Relaxed structures from a DFT study of the reaction Cu* + SiCl4(g) → [1 Si in Cu's place, with 3 Cl adsorbed]* + CuCl(g) at a top Cu atom (originally bonded to 1 O) on bare Cu2O(111)

They can include metastable forms and reference structures, such as a clean host or a free molecule. Learned potentials proposed many of the starting structures, and made any amorphous part.

A slab (Cl3Cu63O32Si), relaxed in r2SCAN+rVV10 with the first 48 atoms held:
99
Lattice="11.9648 0 0 -5.9824 10.3618 0 0 0 27.5" pbc="T T F"
O 3.5 1.739 6
O 9.482 1.739 6
O 0.509 6.92 6
O 6.491 6.92 6
Cu -1.04 2.603 6.627
Cu 4.942 2.603 6.627
Cu -4.031 7.784 6.627
Cu 1.951 7.784 6.627
Cu 3.378 0.077 6.687
Cu 9.361 0.077 6.687
Cu 2.124 2.662 6.716
Cu 8.107 2.662 6.716
Cu 0.387 5.258 6.687
Cu 6.369 5.258 6.687
Cu -0.867 7.843 6.716
Cu 5.116 7.843 6.716
O 0.505 3.472 7.111
O 6.487 3.472 7.111
O -2.486 8.653 7.111
O 3.496 8.653 7.111
Cu -2.011 4.684 7.224
Cu 3.971 4.684 7.224
Cu -5.002 9.865 7.224
Cu 0.98 9.865 7.224
O -0.15 0.395 8.472
O 5.833 0.395 8.472
O -3.141 5.576 8.472
O 2.841 5.576 8.472
Cu 0.05 3.676 8.914
Cu 6.032 3.676 8.914
Cu -2.941 8.857 8.914
Cu 3.041 8.857 8.914
Cu 1.334 1.229 9.211
Cu 4.325 1.218 9.158
Cu 7.316 1.229 9.211
Cu 10.307 1.218 9.158
Cu -1.658 6.41 9.211
Cu 1.334 6.399 9.158
Cu 4.325 6.41 9.211
Cu 7.316 6.399 9.158
Cu 2.772 3.872 9.252
Cu 8.754 3.872 9.252
Cu -0.219 9.053 9.252
Cu 5.763 9.053 9.252
O 2.842 2.11 9.836
O 8.824 2.11 9.836
O -0.149 7.291 9.836
O 5.833 7.291 9.836
O 5.81 3.813 10.727
O -0.248 3.853 10.737
O 2.668 9.046 10.712
O -3.308 9.054 10.712
Cu 2.776 7.327 11.35
Cu -0.309 2.137 11.435
Cu -1.735 4.701 11.424
Cu 1.268 4.716 11.365
Cu -1.826 9.886 11.442
Cu 4.149 9.894 11.417
Cu 5.715 2.151 11.544
Cu 4.368 4.654 11.473
Cu 7.24 4.712 11.507
Cu -3.234 7.373 11.5
Cu -4.779 9.907 11.463
Cu 1.224 9.917 11.467
Cu 8.634 2.055 11.664
Cu 2.693 2.267 11.672
Cu -0.245 7.312 11.669
Cu 5.789 7.256 11.669
O 5.673 0.365 12.086
O 11.624 0.39 12.051
O -3.186 5.617 12.086
O 2.837 5.574 12.057
O 8.448 2.056 13.487
O 2.518 2.432 13.487
O 5.716 7.238 13.491
O -0.294 7.34 13.498
Cu 2.577 0.591 13.714
Cu 10.041 2.945 13.74
Cu 6.817 3.092 13.725
Cu 5.731 5.27 13.73
Si 2.625 5.777 13.729
Cu -4.747 8.273 13.7
Cu -1.831 8.302 13.681
Cu 8.615 0.274 13.829
Cu -0.196 0.809 13.842
Cu 5.386 0.929 13.813
Cu 4.339 3.194 13.794
Cu 8.233 5.273 13.807
Cu 4.152 8.105 13.848
Cu 0.4 5.56 13.862
Cu 1.45 7.926 13.876
Cu 0.863 3.178 13.952
O -0.68 4.13 14.231
O -3.295 9.214 14.177
O 3.848 5.065 14.45
O 2.762 8.998 14.529
Cl 7.302 4.754 15.609
Cl 5.146 1.841 15.676
Cl 0.293 1.43 15.776

A slab (Cl3Cu63O32Si, net moment 2 μB), relaxed in r2SCAN+rVV10 with the first 48 atoms held:
99
Lattice="11.9648 0 0 -5.9824 10.3618 0 0 0 27.5" pbc="T T F"
O 3.5 1.739 6
O 9.482 1.739 6
O 0.509 6.92 6
O 6.491 6.92 6
Cu -1.04 2.603 6.627
Cu 4.942 2.603 6.627
Cu -4.031 7.784 6.627
Cu 1.951 7.784 6.627
Cu 3.378 0.077 6.687
Cu 9.361 0.077 6.687
Cu 2.124 2.662 6.716
Cu 8.107 2.662 6.716
Cu 0.387 5.258 6.687
Cu 6.369 5.258 6.687
Cu -0.867 7.843 6.716
Cu 5.116 7.843 6.716
O 0.505 3.472 7.111
O 6.487 3.472 7.111
O -2.486 8.653 7.111
O 3.496 8.653 7.111
Cu -2.011 4.684 7.224
Cu 3.971 4.684 7.224
Cu -5.002 9.865 7.224
Cu 0.98 9.865 7.224
O -0.15 0.395 8.472
O 5.833 0.395 8.472
O -3.141 5.576 8.472
O 2.841 5.576 8.472
Cu 0.05 3.676 8.914
Cu 6.032 3.676 8.914
Cu -2.941 8.857 8.914
Cu 3.041 8.857 8.914
Cu 1.334 1.229 9.211
Cu 4.325 1.218 9.158
Cu 7.316 1.229 9.211
Cu 10.307 1.218 9.158
Cu -1.658 6.41 9.211
Cu 1.334 6.399 9.158
Cu 4.325 6.41 9.211
Cu 7.316 6.399 9.158
Cu 2.772 3.872 9.252
Cu 8.754 3.872 9.252
Cu -0.219 9.053 9.252
Cu 5.763 9.053 9.252
O 2.842 2.11 9.836
O 8.824 2.11 9.836
O -0.149 7.291 9.836
O 5.833 7.291 9.836
O 5.83 3.801 10.729
O -0.268 3.868 10.731
O 2.666 9.014 10.715
O -3.315 9.087 10.709
Cu -0.316 2.149 11.418
Cu -1.746 4.731 11.425
Cu 1.261 4.703 11.359
Cu 2.774 7.295 11.375
Cu -1.817 9.891 11.44
Cu 4.129 9.885 11.44
Cu 4.386 4.643 11.462
Cu 7.238 4.726 11.51
Cu -3.243 7.395 11.468
Cu -4.786 9.939 11.451
Cu 1.233 9.916 11.461
Cu 5.738 2.142 11.551
Cu 8.627 2.067 11.658
Cu 2.699 2.266 11.667
Cu 5.741 7.26 11.67
Cu -0.26 7.354 11.678
O 11.61 0.406 12.038
O 5.68 0.359 12.092
O 2.845 5.52 12.056
O -3.202 5.65 12.078
O 8.452 2.117 13.476
O 2.544 2.427 13.477
O 5.666 7.278 13.492
O -0.334 7.423 13.505
Cu 2.555 0.595 13.724
Cu 9.992 3.071 13.727
Cu 5.717 5.3 13.713
Si 2.619 5.7 13.736
Cu -1.891 8.332 13.675
Cu 7.162 8.307 13.696
Cu 8.592 0.334 13.796
Cu -0.144 0.784 13.831
Cu 5.441 0.915 13.826
Cu 6.827 3.136 13.752
Cu 4.38 3.167 13.785
Cu 8.224 5.334 13.808
Cu 0.365 5.624 13.828
Cu 4.122 8.202 13.817
Cu 0.895 3.199 13.945
Cu 1.559 7.718 13.867
O -0.648 4.151 14.203
O -3.352 9.226 14.199
O 3.858 5.007 14.446
O 2.68 9.052 14.459
Cl 7.282 4.837 15.612
Cl 5.182 1.83 15.684
Cl 0.354 1.433 15.754

A slab (Cl3Cu63O32Si), relaxed in r2SCAN+rVV10 with the first 48 atoms held:
99
Lattice="11.9648 0 0 -5.9824 10.3618 0 0 0 27.5" pbc="T T F"
O 3.5 1.739 6
O 9.482 1.739 6
O 0.509 6.92 6
O 6.491 6.92 6
Cu -1.04 2.603 6.627
Cu 4.942 2.603 6.627
Cu -4.031 7.784 6.627
Cu 1.951 7.784 6.627
Cu 3.378 0.077 6.687
Cu 9.361 0.077 6.687
Cu 2.124 2.662 6.716
Cu 8.107 2.662 6.716
Cu 0.387 5.258 6.687
Cu 6.369 5.258 6.687
Cu -0.867 7.843 6.716
Cu 5.116 7.843 6.716
O 0.505 3.472 7.111
O 6.487 3.472 7.111
O -2.486 8.653 7.111
O 3.496 8.653 7.111
Cu -2.011 4.684 7.224
Cu 3.971 4.684 7.224
Cu -5.002 9.865 7.224
Cu 0.98 9.865 7.224
O -0.15 0.395 8.472
O 5.833 0.395 8.472
O -3.141 5.576 8.472
O 2.841 5.576 8.472
Cu 0.05 3.676 8.914
Cu 6.032 3.676 8.914
Cu -2.941 8.857 8.914
Cu 3.041 8.857 8.914
Cu 1.334 1.229 9.211
Cu 4.325 1.218 9.158
Cu 7.316 1.229 9.211
Cu 10.307 1.218 9.158
Cu -1.658 6.41 9.211
Cu 1.334 6.399 9.158
Cu 4.325 6.41 9.211
Cu 7.316 6.399 9.158
Cu 2.772 3.872 9.252
Cu 8.754 3.872 9.252
Cu -0.219 9.053 9.252
Cu 5.763 9.053 9.252
O 2.842 2.11 9.836
O 8.824 2.11 9.836
O -0.149 7.291 9.836
O 5.833 7.291 9.836
O 5.728 3.841 10.718
O -0.27 3.868 10.724
O -3.257 9.027 10.725
O 2.714 9.037 10.724
Cu -0.265 2.159 11.432
Cu 1.239 4.696 11.381
Cu 2.759 7.321 11.388
Cu -4.727 9.892 11.447
Cu 4.2 9.899 11.414
Cu 5.71 2.173 11.533
Cu -1.751 4.687 11.456
Cu 4.299 4.679 11.52
Cu 7.171 4.693 11.521
Cu -3.255 7.335 11.47
Cu -1.784 9.878 11.454
Cu 1.267 9.92 11.455
Cu 2.796 2.145 11.673
Cu 8.718 2.136 11.68
Cu -0.231 7.286 11.655
Cu 5.726 7.252 11.672
O 11.691 0.412 11.999
O 5.719 0.376 12.064
O 2.744 5.578 12.127
O 8.728 5.585 12.064
O 2.727 2.185 13.493
O 8.59 2.203 13.511
O -0.237 7.265 13.478
O 5.616 7.265 13.49
Cu 2.654 0.367 13.746
Cu 6.898 3.172 13.699
Cu -1.797 8.162 13.749
Cu 11.773 0.301 13.84
Cu 8.644 0.384 13.765
Cu 5.605 0.946 13.807
Cu 10.197 3.053 13.775
Cu 4.422 3.176 13.797
Cu 5.652 5.303 13.803
Cu 8.169 5.413 13.805
Si 2.503 5.727 13.806
Cu 7.164 8.227 13.756
Cu 1.136 2.987 13.879
Cu 0.029 5.468 13.898
Cu 1.441 7.966 13.894
Cu 4.125 8.238 13.896
O -3.27 9.013 14.264
O -0.32 3.811 14.513
O 3.745 4.982 14.47
O 2.687 9.114 14.509
Cl 5.489 1.914 15.651
Cl 7.269 5.046 15.651
Cl 11.798 0.181 15.9

A slab (Cl3Cu63O32Si, net moment 2 μB), relaxed in r2SCAN+rVV10 with the first 48 atoms held:
99
Lattice="11.9648 0 0 -5.9824 10.3618 0 0 0 27.5" pbc="T T F"
O 3.5 1.739 6
O 9.482 1.739 6
O 0.509 6.92 6
O 6.491 6.92 6
Cu -1.04 2.603 6.627
Cu 4.942 2.603 6.627
Cu -4.031 7.784 6.627
Cu 1.951 7.784 6.627
Cu 3.378 0.077 6.687
Cu 9.361 0.077 6.687
Cu 2.124 2.662 6.716
Cu 8.107 2.662 6.716
Cu 0.387 5.258 6.687
Cu 6.369 5.258 6.687
Cu -0.867 7.843 6.716
Cu 5.116 7.843 6.716
O 0.505 3.472 7.111
O 6.487 3.472 7.111
O -2.486 8.653 7.111
O 3.496 8.653 7.111
Cu -2.011 4.684 7.224
Cu 3.971 4.684 7.224
Cu -5.002 9.865 7.224
Cu 0.98 9.865 7.224
O -0.15 0.395 8.472
O 5.833 0.395 8.472
O -3.141 5.576 8.472
O 2.841 5.576 8.472
Cu 0.05 3.676 8.914
Cu 6.032 3.676 8.914
Cu -2.941 8.857 8.914
Cu 3.041 8.857 8.914
Cu 1.334 1.229 9.211
Cu 4.325 1.218 9.158
Cu 7.316 1.229 9.211
Cu 10.307 1.218 9.158
Cu -1.658 6.41 9.211
Cu 1.334 6.399 9.158
Cu 4.325 6.41 9.211
Cu 7.316 6.399 9.158
Cu 2.772 3.872 9.252
Cu 8.754 3.872 9.252
Cu -0.219 9.053 9.252
Cu 5.763 9.053 9.252
O 2.842 2.11 9.836
O 8.824 2.11 9.836
O -0.149 7.291 9.836
O 5.833 7.291 9.836
O 5.733 3.839 10.72
O -0.268 3.861 10.726
O -3.262 9.032 10.725
O 2.719 9.04 10.725
Cu -0.262 2.158 11.449
Cu 1.238 4.694 11.391
Cu 2.761 7.326 11.403
Cu -1.778 9.873 11.446
Cu 4.203 9.896 11.43
Cu 5.724 2.167 11.528
Cu -1.749 4.683 11.458
Cu 4.299 4.682 11.507
Cu 7.184 4.686 11.514
Cu -3.247 7.334 11.459
Cu -4.729 9.894 11.45
Cu 1.272 9.92 11.458
Cu 8.717 2.138 11.672
Cu 2.794 2.162 11.672
Cu 5.717 7.245 11.67
Cu -0.202 7.272 11.66
O 11.695 0.409 12.023
O 5.718 0.372 12.064
O 2.749 5.575 12.129
O 8.733 5.589 12.062
O 2.734 2.182 13.491
O 8.583 2.204 13.496
O -0.209 7.252 13.487
O 5.636 7.259 13.49
Cu 2.651 0.365 13.734
Cu 6.899 3.167 13.712
Cu -1.778 8.159 13.666
Cu 7.175 8.23 13.742
Cu 8.646 0.396 13.799
Cu 5.615 0.932 13.81
Cu 10.187 3.039 13.806
Cu 4.436 3.163 13.794
Cu 5.666 5.296 13.794
Cu 8.185 5.404 13.804
Si 2.509 5.713 13.815
Cu -0.098 0.262 13.855
Cu 1.133 2.969 13.87
Cu 0.044 5.444 13.902
Cu 1.471 7.967 13.897
Cu 4.15 8.247 13.876
O -3.243 9.004 14.223
O -0.32 3.788 14.519
O 3.766 4.969 14.454
O 2.717 9.117 14.508
Cl 7.279 5.047 15.649
Cl 5.477 1.904 15.651
Cl 0.021 0.093 15.909

A slab (Cl3Cu63O32Si), relaxed in r2SCAN+rVV10 with the first 48 atoms held:
99
Lattice="11.9648 0 0 -5.9824 10.3618 0 0 0 27.5" pbc="T T F"
O 3.5 1.739 6
O 9.482 1.739 6
O 0.509 6.92 6
O 6.491 6.92 6
Cu -1.04 2.603 6.627
Cu 4.942 2.603 6.627
Cu -4.031 7.784 6.627
Cu 1.951 7.784 6.627
Cu 3.378 0.077 6.687
Cu 9.361 0.077 6.687
Cu 2.124 2.662 6.716
Cu 8.107 2.662 6.716
Cu 0.387 5.258 6.687
Cu 6.369 5.258 6.687
Cu -0.867 7.843 6.716
Cu 5.116 7.843 6.716
O 0.505 3.472 7.111
O 6.487 3.472 7.111
O -2.486 8.653 7.111
O 3.496 8.653 7.111
Cu -2.011 4.684 7.224
Cu 3.971 4.684 7.224
Cu -5.002 9.865 7.224
Cu 0.98 9.865 7.224
O -0.15 0.395 8.472
O 5.833 0.395 8.472
O -3.141 5.576 8.472
O 2.841 5.576 8.472
Cu 0.05 3.676 8.914
Cu 6.032 3.676 8.914
Cu -2.941 8.857 8.914
Cu 3.041 8.857 8.914
Cu 1.334 1.229 9.211
Cu 4.325 1.218 9.158
Cu 7.316 1.229 9.211
Cu 10.307 1.218 9.158
Cu -1.658 6.41 9.211
Cu 1.334 6.399 9.158
Cu 4.325 6.41 9.211
Cu 7.316 6.399 9.158
Cu 2.772 3.872 9.252
Cu 8.754 3.872 9.252
Cu -0.219 9.053 9.252
Cu 5.763 9.053 9.252
O 2.842 2.11 9.836
O 8.824 2.11 9.836
O -0.149 7.291 9.836
O 5.833 7.291 9.836
O -0.166 3.877 10.742
O 5.665 3.875 10.714
O -3.374 9.017 10.702
O 2.728 8.972 10.728
Cu -0.147 2.059 11.175
Cu 5.653 2.12 11.343
Cu 7.182 4.752 11.343
Cu 4.22 4.88 11.284
Cu -1.865 9.873 11.347
Cu -1.709 4.678 11.41
Cu -3.289 7.302 11.387
Cu 1.248 9.891 11.368
Cu 4.189 9.89 11.43
Cu 1.333 4.701 11.508
Cu -4.811 9.897 11.502
Cu 8.425 2.304 11.633
Cu 2.764 7.323 11.634
Cu 2.761 2.007 11.684
Cu -0.122 7.065 11.665
Cu 5.576 7.292 11.658
O 5.662 0.354 11.905
O 8.73 5.557 11.995
O 11.634 0.426 12.137
O 2.835 5.561 12.414
O 7.938 2.589 13.416
Cu -0.602 1.662 13.498
O 2.716 1.974 13.526
O -0.166 6.897 13.509
O 5.424 7.41 13.485
Cu 2.717 0.14 13.588
Cu 6.299 3.538 13.572
Cu 7.144 8.114 13.617
Cu 8.269 0.772 13.685
Cu -1.726 7.872 13.678
Cu 1.125 8.253 13.692
Cu 3.92 8.453 13.695
Cu 5.537 0.099 13.759
Cu 1.31 3.206 13.826
Cu -0.377 5.069 13.811
Cu 8.415 5.521 13.84
Cu 9.609 3.241 13.892
Si 2.987 4.764 13.887
O 4.492 4.145 14.027
O -3.222 8.771 14.114
O 2.46 9.404 14.152
O -0.562 3.314 14.413
Cu 4.472 2.212 14.537
Cu 6.073 5.979 14.51
Cl 2.825 6.165 15.414
Cl 5.309 0.66 15.824
Cl 7.57 5.096 15.802

A slab (Cl3Cu63O32Si), relaxed in r2SCAN+rVV10 with the first 48 atoms held:
99
Lattice="11.9648 0 0 -5.9824 10.3618 0 0 0 27.5" pbc="T T F"
O 3.5 1.739 6
O 9.482 1.739 6
O 0.509 6.92 6
O 6.491 6.92 6
Cu -1.04 2.603 6.627
Cu 4.942 2.603 6.627
Cu -4.031 7.784 6.627
Cu 1.951 7.784 6.627
Cu 3.378 0.077 6.687
Cu 9.361 0.077 6.687
Cu 2.124 2.662 6.716
Cu 8.107 2.662 6.716
Cu 0.387 5.258 6.687
Cu 6.369 5.258 6.687
Cu -0.867 7.843 6.716
Cu 5.116 7.843 6.716
O 0.505 3.472 7.111
O 6.487 3.472 7.111
O -2.486 8.653 7.111
O 3.496 8.653 7.111
Cu -2.011 4.684 7.224
Cu 3.971 4.684 7.224
Cu -5.002 9.865 7.224
Cu 0.98 9.865 7.224
O -0.15 0.395 8.472
O 5.833 0.395 8.472
O -3.141 5.576 8.472
O 2.841 5.576 8.472
Cu 0.05 3.676 8.914
Cu 6.032 3.676 8.914
Cu -2.941 8.857 8.914
Cu 3.041 8.857 8.914
Cu 1.334 1.229 9.211
Cu 4.325 1.218 9.158
Cu 7.316 1.229 9.211
Cu 10.307 1.218 9.158
Cu -1.658 6.41 9.211
Cu 1.334 6.399 9.158
Cu 4.325 6.41 9.211
Cu 7.316 6.399 9.158
Cu 2.772 3.872 9.252
Cu 8.754 3.872 9.252
Cu -0.219 9.053 9.252
Cu 5.763 9.053 9.252
O 2.842 2.11 9.836
O 8.824 2.11 9.836
O -0.149 7.291 9.836
O 5.833 7.291 9.836
O -0.261 3.808 10.718
O 5.535 3.963 10.707
O -3.103 8.93 10.752
O 2.823 9.016 10.759
Cu 1.291 4.617 11.338
Cu 5.701 2.227 11.402
Cu 7.114 4.694 11.396
Cu 2.852 7.278 11.405
Cu -4.574 9.81 11.445
Cu -1.634 9.853 11.411
Cu 1.32 9.91 11.351
Cu 4.347 9.867 11.38
Cu -0.174 2.116 11.467
Cu -1.762 4.591 11.455
Cu -3.115 7.215 11.485
Cu -0.143 7.142 11.633
Cu 8.735 1.958 11.664
Cu 2.754 2.164 11.674
Cu 4.075 4.77 11.672
Cu 5.867 7.377 11.671
O -0.108 0.355 11.998
O 5.824 0.45 11.991
O 8.692 5.457 12.065
O 2.446 5.699 12.409
Cu -1.539 2.855 13.446
O 0.152 6.865 13.427
O 8.674 1.956 13.489
O 2.632 2.125 13.508
O 5.994 7.457 13.504
Cu 0.902 3.027 13.593
Cu 2.924 0.322 13.702
Cu 4.237 3.006 13.696
Cu 7.141 2.954 13.707
Cu 5.898 5.61 13.701
Cu -1.302 8.012 13.721
Cu -4.326 8.261 13.723
Cu 6.159 0.366 13.81
Cu -0.147 0.556 13.847
Cu 8.969 5.004 13.84
Si 1.575 6.143 13.789
Cu 4.215 7.573 13.937
O 5.699 3.906 14.218
O -2.738 8.979 14.199
O 2.496 7.257 14.546
O 1.228 4.772 14.583
Cu 9.488 0.759 14.659
Cu -0.591 4.592 14.941
Cu 1.816 8.954 14.916
Cl 11.131 0.006 15.836
Cl 6.871 0.271 15.828
Cl -2.503 4.651 15.89

A slab (Cl3Cu63O32Si), relaxed in r2SCAN+rVV10 with the first 48 atoms held:
99
Lattice="11.9648 0 0 -5.9824 10.3618 0 0 0 27.5" pbc="T T F"
O 3.5 1.739 6
O 9.482 1.739 6
O 0.509 6.92 6
O 6.491 6.92 6
Cu -1.04 2.603 6.627
Cu 4.942 2.603 6.627
Cu -4.031 7.784 6.627
Cu 1.951 7.784 6.627
Cu 3.378 0.077 6.687
Cu 9.361 0.077 6.687
Cu 2.124 2.662 6.716
Cu 8.107 2.662 6.716
Cu 0.387 5.258 6.687
Cu 6.369 5.258 6.687
Cu -0.867 7.843 6.716
Cu 5.116 7.843 6.716
O 0.505 3.472 7.111
O 6.487 3.472 7.111
O -2.486 8.653 7.111
O 3.496 8.653 7.111
Cu -2.011 4.684 7.224
Cu 3.971 4.684 7.224
Cu -5.002 9.865 7.224
Cu 0.98 9.865 7.224
O -0.15 0.395 8.472
O 5.833 0.395 8.472
O -3.141 5.576 8.472
O 2.841 5.576 8.472
Cu 0.05 3.676 8.914
Cu 6.032 3.676 8.914
Cu -2.941 8.857 8.914
Cu 3.041 8.857 8.914
Cu 1.334 1.229 9.211
Cu 4.325 1.218 9.158
Cu 7.316 1.229 9.211
Cu 10.307 1.218 9.158
Cu -1.658 6.41 9.211
Cu 1.334 6.399 9.158
Cu 4.325 6.41 9.211
Cu 7.316 6.399 9.158
Cu 2.772 3.872 9.252
Cu 8.754 3.872 9.252
Cu -0.219 9.053 9.252
Cu 5.763 9.053 9.252
O 2.842 2.11 9.836
O 8.824 2.11 9.836
O -0.149 7.291 9.836
O 5.833 7.291 9.836
O -0.26 3.815 10.718
O 5.536 3.965 10.706
O -3.102 8.932 10.751
O 2.823 9.014 10.76
Cu 1.294 4.617 11.34
Cu 5.701 2.229 11.399
Cu 7.113 4.699 11.395
Cu 2.847 7.278 11.409
Cu -4.571 9.818 11.44
Cu -1.631 9.856 11.411
Cu 1.32 9.909 11.353
Cu 4.347 9.867 11.379
Cu -0.172 2.122 11.467
Cu -1.763 4.595 11.452
Cu -3.116 7.216 11.478
Cu -0.131 7.138 11.634
Cu 8.735 1.962 11.663
Cu 2.755 2.164 11.674
Cu 4.075 4.77 11.669
Cu 5.865 7.38 11.671
O -0.108 0.359 11.993
O 5.827 0.453 11.99
O 8.691 5.46 12.063
O 2.451 5.697 12.413
Cu -1.537 2.853 13.446
O 0.157 6.854 13.428
O 8.673 1.963 13.489
O 2.638 2.123 13.509
O 5.992 7.471 13.504
Cu 0.903 3.017 13.598
Cu 2.94 0.321 13.702
Cu 4.24 3.01 13.697
Cu 7.14 2.96 13.706
Cu 5.894 5.623 13.698
Cu -1.293 8.004 13.722
Cu -4.321 8.259 13.726
Cu 6.17 0.371 13.808
Cu -0.159 0.542 13.842
Cu 8.982 5.012 13.838
Si 1.582 6.136 13.795
Cu 4.214 7.581 13.945
O 5.7 3.918 14.213
O -2.73 8.974 14.192
O 1.238 4.763 14.588
O 2.498 7.25 14.556
Cu 9.477 0.75 14.654
Cu -0.582 4.583 14.943
Cu 1.815 8.948 14.918
Cl 11.126 0.007 15.834
Cl 6.865 0.263 15.831
Cl -2.497 4.667 15.891
